Relaxed structures: R-3m Sb2Te3(0001) on Immm CsO(010)

2 cells of Sb2Te3(0001) on 1 of CsO(010), with [1-210] along [100]; the film is strained by +0.9% and +0.0% in the plane and −0.4% along its normal. The learned potential PET-MAD placed the film on the substrate, for up to three pairs of terminations. DFT then relaxed up to 6 Å on each side of the interface, with the rest of the substrate held and the rest of the film rigid, and the same atoms of each slab alone.

The strained slab of R-3m Sb2Te3(0001) alone (12 Sb and 18 Te atoms), relaxed in r2SCAN+rVV10:
30
Lattice="4.2807 0 0 0 7.4847 0 0 0 40.96" pbc="T T F"
Te 0.026 3.684 6.505
Te 2.168 7.426 6.506
Sb 0.027 1.199 8.188
Sb 2.166 4.942 8.189
Te 2.163 2.456 10.155
Te 0.023 6.199 10.154
Sb 0.025 3.719 12.112
Sb 2.165 7.461 12.112
Te 0.021 1.225 13.808
Te 2.162 4.968 13.808
Te 2.164 2.454 16.823
Te 0.024 6.197 16.823
Sb 0.025 3.702 18.513
Sb 2.165 7.444 18.513
Te 0.025 1.216 20.478
Te 2.166 4.958 20.478
Sb 2.165 2.471 22.444
Sb 0.025 6.213 22.444
Te 0.021 3.72 24.14
Te 2.162 7.463 24.14
Te 0.024 1.207 27.154
Te 2.164 4.949 27.154
Sb 2.165 2.454 28.845
Sb 0.025 6.197 28.845
Te 0.027 3.72 30.803
Te 2.167 7.463 30.803
Sb 0.029 1.237 32.769
Sb 2.17 4.979 32.769
Te 2.167 2.489 34.455
Te 0.027 6.231 34.455
